Relaxed structures: P63/mmc BaAgP(0001) on F-43m ZnSe(111)A

6 cells of BaAgP(0001) on 8 of ZnSe(111)A, with [1-100] along [10-1]; the film is strained by +2.8% and +2.8% in the plane and −2.0% along its normal. The learned potential PET-MAD placed the film on the substrate, for up to three pairs of terminations. DFT then relaxed up to 6 Å on each side of the interface, with the rest of the substrate held and the rest of the film rigid, and the same atoms of each slab alone.

The interface (30 Ag, 30 Ba, 30 P, 56 Se and 56 Zn atoms), relaxed in r2SCAN+rVV10:
202
Lattice="7.9828 0 0 0 13.8267 0 0 0 57.6" pbc="T T F"
Zn 5.972 1.14 6.809
Zn 1.981 8.053 6.809
Se 5.996 5.759 7.475
Se 2.004 12.672 7.475
Se 4.044 2.282 7.602
Se 7.921 2.266 7.574
Se 2.007 5.814 7.607
Se 0.053 9.195 7.602
Se 3.93 9.179 7.574
Se 5.998 12.727 7.607
Zn 1.977 3.442 8.34
Zn 5.969 10.355 8.34
Zn 5.99 3.614 8.524
Zn 4.139 6.835 8.525
Zn 7.852 6.833 8.528
Zn 1.998 10.528 8.524
Zn 0.148 13.748 8.525
Zn 3.861 13.746 8.528
Se 1.993 3.455 10.819
Se 5.985 10.368 10.819
Se 5.987 3.461 10.949
Se 1.995 10.374 10.949
Se 3.996 6.91 10.951
Se 7.979 6.912 10.954
Se 0.004 13.824 10.951
Se 3.987 13.825 10.954
Zn 1.996 1.152 11.723
Zn 5.987 1.152 11.723
Zn 0 4.609 11.723
Zn 3.991 4.609 11.723
Zn 1.996 8.066 11.723
Zn 5.987 8.066 11.723
Zn 0 11.522 11.723
Zn 3.991 11.522 11.723
Se 1.996 1.152 14.167
Se 5.987 1.152 14.167
Se 0 4.609 14.167
Se 3.991 4.609 14.167
Se 1.996 8.066 14.167
Se 5.987 8.066 14.167
Se 0 11.522 14.167
Se 3.991 11.522 14.167
Zn 0 2.304 14.982
Zn 3.991 2.304 14.982
Zn 1.996 5.761 14.982
Zn 5.987 5.761 14.982
Zn 0 9.218 14.982
Zn 3.991 9.218 14.982
Zn 1.996 12.675 14.982
Zn 5.987 12.675 14.982
Se 0 2.304 17.426
Se 3.991 2.304 17.426
Se 1.996 5.761 17.426
Se 5.987 5.761 17.426
Se 0 9.218 17.426
Se 3.991 9.218 17.426
Se 1.996 12.675 17.426
Se 5.987 12.675 17.426
Zn 0 0 18.241
Zn 3.991 0 18.241
Zn 1.996 3.457 18.241
Zn 5.987 3.457 18.241
Zn 0 6.913 18.241
Zn 3.991 6.913 18.241
Zn 1.996 10.37 18.241
Zn 5.987 10.37 18.241
Se 0 0 20.685
Se 3.991 0 20.685
Se 1.996 3.457 20.685
Se 5.987 3.457 20.685
Se 0 6.913 20.685
Se 3.991 6.913 20.685
Se 1.996 10.37 20.685
Se 5.987 10.37 20.685
Zn 1.996 1.152 21.5
Zn 5.987 1.152 21.5
Zn 0 4.609 21.5
Zn 3.991 4.609 21.5
Zn 1.996 8.066 21.5
Zn 5.987 8.066 21.5
Zn 0 11.522 21.5
Zn 3.991 11.522 21.5
Se 5.981 1.184 23.932
Se 2.03 8.068 23.922
Se 5.952 8.065 23.933
Se 0.001 11.563 23.935
Se 1.984 1.056 23.974
Se 3.966 4.584 23.953
Se 7.979 4.628 23.955
Se 3.97 11.519 23.975
Zn 0.011 9.23 24.594
Zn 0.029 2.298 24.712
Zn 3.946 2.26 24.735
Zn 5.969 12.712 24.725
Zn 2.006 5.788 24.8
Zn 5.945 5.763 24.777
Zn 3.966 9.225 24.894
Zn 1.985 12.579 24.997
Se 0.102 9.287 27.038
Zn 5.891 10.442 27.023
Zn 7.909 6.892 27.061
Se 3.955 2.221 27.237
Se 0.026 2.271 27.186
Se 5.774 5.854 27.25
Se 6.108 12.784 27.181
Zn 1.99 3.601 27.323
Se 2.112 5.946 27.266
Se 4.071 9.023 27.313
Zn 5.979 3.495 27.358
Se 1.88 12.501 27.451
Zn 3.928 13.58 27.682
Zn 2.327 10.244 28.568
Ba 7.796 0.23 29.734
Ba 7.847 4.891 29.878
Ba 6.791 9.365 30.017
P 2.002 9.59 30.786
Ag 4.104 10.873 30.953
Ag 4.857 0.394 31.414
P 6.411 2.587 31.476
Ag 4.948 4.796 31.466
Ag 1.239 7.234 31.497
Ag 1.412 11.886 31.483
Ag 1.257 2.624 31.648
P 6.212 11.969 31.679
P 2.357 0.347 31.836
P 2.436 4.936 31.819
P 6.565 7.014 31.856
Ba 3.874 7.238 33.639
Ba 7.687 0.359 33.764
Ba 3.809 2.664 33.756
Ba 7.782 4.899 33.848
Ba 7.686 9.569 33.794
Ba 3.783 12.007 33.946
Ag 2.433 0.361 35.972
P 5.094 0.361 35.972
P 1.102 2.665 35.972
Ag 6.424 2.665 35.972
Ag 2.433 4.97 35.972
P 5.094 4.97 35.972
P 1.102 7.274 35.972
Ag 6.424 7.274 35.972
Ag 2.433 9.579 35.972
P 5.094 9.579 35.972
P 1.102 11.883 35.972
Ag 6.424 11.883 35.972
Ba 7.755 0.361 38.143
Ba 3.763 2.665 38.143
Ba 7.755 4.97 38.143
Ba 3.763 7.274 38.143
Ba 7.755 9.579 38.143
Ba 3.763 11.883 38.143
P 2.433 0.361 40.315
Ag 5.094 0.361 40.315
Ag 1.102 2.665 40.315
P 6.424 2.665 40.315
P 2.433 4.97 40.315
Ag 5.094 4.97 40.315
Ag 1.102 7.274 40.315
P 6.424 7.274 40.315
P 2.433 9.579 40.315
Ag 5.094 9.579 40.315
Ag 1.102 11.883 40.315
P 6.424 11.883 40.315
Ba 7.755 0.361 42.486
Ba 3.763 2.665 42.486
Ba 7.755 4.97 42.486
Ba 3.763 7.274 42.486
Ba 7.755 9.579 42.486
Ba 3.763 11.883 42.486
Ag 2.433 0.361 44.658
P 5.094 0.361 44.658
P 1.102 2.665 44.658
Ag 6.424 2.665 44.658
Ag 2.433 4.97 44.658
P 5.094 4.97 44.658
P 1.102 7.274 44.658
Ag 6.424 7.274 44.658
Ag 2.433 9.579 44.658
P 5.094 9.579 44.658
P 1.102 11.883 44.658
Ag 6.424 11.883 44.658
Ba 3.725 2.664 46.805
Ba 3.725 7.273 46.805
Ba 3.725 11.882 46.805
Ba 7.802 0.361 46.859
Ba 7.802 4.97 46.859
Ba 7.802 9.579 46.859
P 6.356 2.667 48.819
P 6.356 7.276 48.819
P 6.356 11.885 48.819
Ag 5.245 0.362 48.925
Ag 5.245 4.971 48.925
Ag 5.245 9.58 48.925
P 2.446 0.359 49.128
P 2.446 4.968 49.128
P 2.446 9.577 49.128
Ag 0.892 2.661 49.193
Ag 0.892 7.27 49.193
Ag 0.892 11.879 49.193
Ba 3.811 2.666 50.769
Ba 3.811 7.275 50.769
Ba 3.811 11.883 50.769

The strained slab of P63/mmc BaAgP(0001) alone (30 Ag, 30 Ba and 30 P atoms), relaxed in r2SCAN+rVV10:
90
Lattice="7.9828 0 0 0 13.8267 0 0 0 34.56" pbc="T T F"
Ba 7.835 4.841 6.813
Ba 7.783 0.288 6.859
Ba 7.386 9.49 6.964
Ag 4.341 10.46 8.124
Ag 4.939 4.845 8.441
Ag 4.859 0.375 8.453
P 6.438 2.583 8.47
P 6.543 7.024 8.547
Ag 1.551 11.853 8.508
P 6.276 11.954 8.491
Ag 1.211 7.149 8.589
P 2.173 9.481 8.578
Ag 1.247 2.635 8.672
P 2.35 0.357 8.792
P 2.413 4.907 8.769
Ba 3.87 7.322 10.579
Ba 7.707 0.324 10.796
Ba 3.804 2.666 10.762
Ba 7.743 4.931 10.826
Ba 7.715 9.564 10.809
Ba 3.77 11.944 10.915
Ag 2.425 0.354 12.958
P 5.086 0.354 12.958
P 1.094 2.658 12.958
Ag 6.416 2.658 12.958
Ag 2.425 4.963 12.958
P 5.086 4.963 12.958
P 1.094 7.267 12.958
Ag 6.416 7.267 12.958
Ag 2.425 9.572 12.958
P 5.086 9.572 12.958
P 1.094 11.876 12.958
Ag 6.416 11.876 12.958
Ba 7.747 0.354 15.13
Ba 3.755 2.658 15.13
Ba 7.747 4.963 15.13
Ba 3.755 7.267 15.13
Ba 7.747 9.572 15.13
Ba 3.755 11.876 15.13
P 2.425 0.354 17.301
Ag 5.086 0.354 17.301
Ag 1.094 2.658 17.301
P 6.416 2.658 17.301
P 2.425 4.963 17.301
Ag 5.086 4.963 17.301
Ag 1.094 7.267 17.301
P 6.416 7.267 17.301
P 2.425 9.572 17.301
Ag 5.086 9.572 17.301
Ag 1.094 11.876 17.301
P 6.416 11.876 17.301
Ba 7.747 0.354 19.473
Ba 3.755 2.658 19.473
Ba 7.747 4.963 19.473
Ba 3.755 7.267 19.473
Ba 7.747 9.572 19.473
Ba 3.755 11.876 19.473
Ag 2.425 0.354 21.644
P 5.086 0.354 21.644
P 1.094 2.658 21.644
Ag 6.416 2.658 21.644
Ag 2.425 4.963 21.644
P 5.086 4.963 21.644
P 1.094 7.267 21.644
Ag 6.416 7.267 21.644
Ag 2.425 9.572 21.644
P 5.086 9.572 21.644
P 1.094 11.876 21.644
Ag 6.416 11.876 21.644
Ba 7.793 0.354 23.845
Ba 3.717 2.658 23.792
Ba 7.793 4.963 23.845
Ba 3.717 7.266 23.792
Ba 7.793 9.572 23.845
Ba 3.717 11.875 23.792
P 6.348 2.66 25.805
P 6.348 7.269 25.805
P 6.348 11.878 25.805
Ag 5.237 0.355 25.911
Ag 5.237 4.964 25.911
Ag 5.237 9.573 25.911
P 2.438 0.352 26.114
P 2.438 4.961 26.114
P 2.438 9.57 26.114
Ag 0.884 2.654 26.18
Ag 0.884 7.263 26.18
Ag 0.884 11.872 26.18
Ba 3.803 2.659 27.756
Ba 3.803 7.268 27.756
Ba 3.803 11.877 27.756

The interface (30 Ag, 30 Ba, 30 P, 56 Se and 56 Zn atoms), relaxed in r2SCAN+rVV10:
202
Lattice="7.9828 0 0 0 13.8267 0 0 0 60.48" pbc="T T F"
Se 3.997 2.266 7.253
Se 1.966 5.786 7.254
Se 6.033 5.787 7.259
Se 0.006 9.179 7.253
Se 2.041 12.7 7.259
Se 5.958 12.699 7.254
Zn 4 0.006 8.232
Zn 0.008 6.919 8.232
Zn 2.423 3.704 8.281
Zn 5.571 3.703 8.282
Zn 3.998 6.431 8.281
Zn 1.58 10.617 8.282
Zn 6.415 10.617 8.281
Zn 0.006 13.345 8.281
Se 0.004 0.018 10.655
Se 3.994 0.002 10.682
Se 1.983 3.449 10.654
Se 6.003 3.45 10.658
Se 0.003 6.915 10.682
Se 3.995 6.932 10.655
Se 2.011 10.364 10.658
Se 5.974 10.362 10.654
Zn 2.017 1.144 11.478
Zn 5.972 1.144 11.477
Zn 0.002 4.631 11.478
Zn 3.991 4.611 11.487
Zn 1.981 8.057 11.477
Zn 6.009 8.057 11.478
Zn 0 11.525 11.487
Zn 3.993 11.545 11.478
Se 1.996 1.152 13.924
Se 5.987 1.152 13.924
Se 0 4.609 13.924
Se 3.991 4.609 13.924
Se 1.996 8.066 13.924
Se 5.987 8.066 13.924
Se 0 11.522 13.924
Se 3.991 11.522 13.924
Zn 0 2.304 14.739
Zn 3.991 2.304 14.739
Zn 1.996 5.761 14.739
Zn 5.987 5.761 14.739
Zn 0 9.218 14.739
Zn 3.991 9.218 14.739
Zn 1.996 12.675 14.739
Zn 5.987 12.675 14.739
Se 0 2.304 17.183
Se 3.991 2.304 17.183
Se 1.996 5.761 17.183
Se 5.987 5.761 17.183
Se 0 9.218 17.183
Se 3.991 9.218 17.183
Se 1.996 12.675 17.183
Se 5.987 12.675 17.183
Zn 0 0 17.998
Zn 3.991 0 17.998
Zn 1.996 3.457 17.998
Zn 5.987 3.457 17.998
Zn 0 6.913 17.998
Zn 3.991 6.913 17.998
Zn 1.996 10.37 17.998
Zn 5.987 10.37 17.998
Se 0 0 20.442
Se 3.991 0 20.442
Se 1.996 3.457 20.442
Se 5.987 3.457 20.442
Se 0 6.913 20.442
Se 3.991 6.913 20.442
Se 1.996 10.37 20.442
Se 5.987 10.37 20.442
Zn 1.996 1.152 21.257
Zn 5.987 1.152 21.257
Zn 0 4.609 21.257
Zn 3.991 4.609 21.257
Zn 1.996 8.066 21.257
Zn 5.987 8.066 21.257
Zn 0 11.522 21.257
Zn 3.991 11.522 21.257
Se 1.996 1.152 23.701
Se 5.987 1.152 23.701
Se 0 4.609 23.701
Se 3.991 4.609 23.701
Se 1.996 8.066 23.701
Se 5.987 8.066 23.701
Se 0 11.522 23.701
Se 3.991 11.522 23.701
Zn 3.989 9.189 24.443
Zn 5.982 5.756 24.472
Zn 1.994 12.67 24.482
Zn 5.989 12.667 24.47
Zn 0.018 2.323 24.569
Zn 3.978 2.324 24.579
Zn 2.009 5.756 24.631
Zn 0.004 9.226 24.642
Se 3.975 8.799 26.805
Se 6.025 5.698 26.885
Se 0.227 2.315 27.037
Se 1.934 5.514 27.035
Se 5.964 12.52 26.958
Se 2.017 12.585 26.965
Zn 7.936 0.006 27.085
Zn 4.034 0.075 27.117
Se 3.888 2.403 27.063
Zn 6.079 3.303 27.138
Zn 0.091 6.932 27.225
Se 7.972 9.33 27.25
Zn 2.349 10.244 27.873
Zn 5.609 10.174 27.924
Zn 3.923 6.511 27.994
Se 3.955 10.698 29.705
Se 4.529 5.903 30.19
Ba 2.989 3.682 31.754
Ba 3.248 8.246 31.803
Ba 3.128 12.671 32.048
Ag 7.68 5.166 32.989
Zn 7.821 2.567 33.373
Ag 5.074 1.147 33.635
Ag 4.889 5.892 33.599
P 1.582 1.183 33.704
Ag 0.315 8.102 33.723
P 5.74 3.507 33.788
P 1.889 5.912 33.807
Ag 0.243 12.622 33.77
P 1.782 10.437 33.93
Ag 4.524 10.376 33.959
P 5.694 12.665 34.125
P 5.77 8.134 34.176
Ba 3.055 3.484 35.971
Ba 3.079 8.077 36.031
Ba 7.14 10.369 36.039
Ba 3.059 12.687 36.075
Ba 7.1 1.055 36.227
Ba 7.12 5.826 36.162
Ag 1.764 1.158 38.257
P 4.425 1.158 38.257
P 0.433 3.462 38.257
Ag 5.755 3.462 38.257
Ag 1.764 5.766 38.257
P 4.425 5.766 38.257
P 0.433 8.071 38.257
Ag 5.755 8.071 38.257
Ag 1.764 10.375 38.257
P 4.425 10.375 38.257
P 0.433 12.68 38.257
Ag 5.755 12.68 38.257
Ba 7.086 1.158 40.429
Ba 3.094 3.462 40.429
Ba 7.086 5.766 40.429
Ba 3.094 8.071 40.429
Ba 7.086 10.375 40.429
Ba 3.094 12.68 40.429
P 1.764 1.158 42.601
Ag 4.425 1.158 42.601
Ag 0.433 3.462 42.601
P 5.755 3.462 42.601
P 1.764 5.766 42.601
Ag 4.425 5.766 42.601
Ag 0.433 8.071 42.601
P 5.755 8.071 42.601
P 1.764 10.375 42.601
Ag 4.425 10.375 42.601
Ag 0.433 12.68 42.601
P 5.755 12.68 42.601
Ba 7.086 1.158 44.772
Ba 3.094 3.462 44.772
Ba 7.086 5.766 44.772
Ba 3.094 8.071 44.772
Ba 7.086 10.375 44.772
Ba 3.094 12.68 44.772
Ag 1.764 1.158 46.944
P 4.425 1.158 46.944
P 0.433 3.462 46.944
Ag 5.755 3.462 46.944
Ag 1.764 5.766 46.944
P 4.425 5.766 46.944
P 0.433 8.071 46.944
Ag 5.755 8.071 46.944
Ag 1.764 10.375 46.944
P 4.425 10.375 46.944
P 0.433 12.68 46.944
Ag 5.755 12.68 46.944
Ba 7.047 1.157 49.091
Ba 3.141 3.462 49.144
Ba 7.047 5.766 49.091
Ba 3.141 8.071 49.144
Ba 7.047 10.375 49.091
Ba 3.141 12.68 49.144
P 1.695 1.159 51.105
P 1.695 5.768 51.105
P 1.695 10.377 51.105
Ag 0.584 3.463 51.21
Ag 0.584 8.072 51.21
Ag 0.584 12.681 51.21
P 5.768 3.461 51.413
P 5.768 8.069 51.413
P 5.768 12.678 51.413
Ag 4.214 1.154 51.479
Ag 4.214 5.763 51.479
Ag 4.214 10.371 51.479
Ba 7.133 1.158 53.055
Ba 7.133 5.767 53.055
Ba 7.133 10.376 53.055
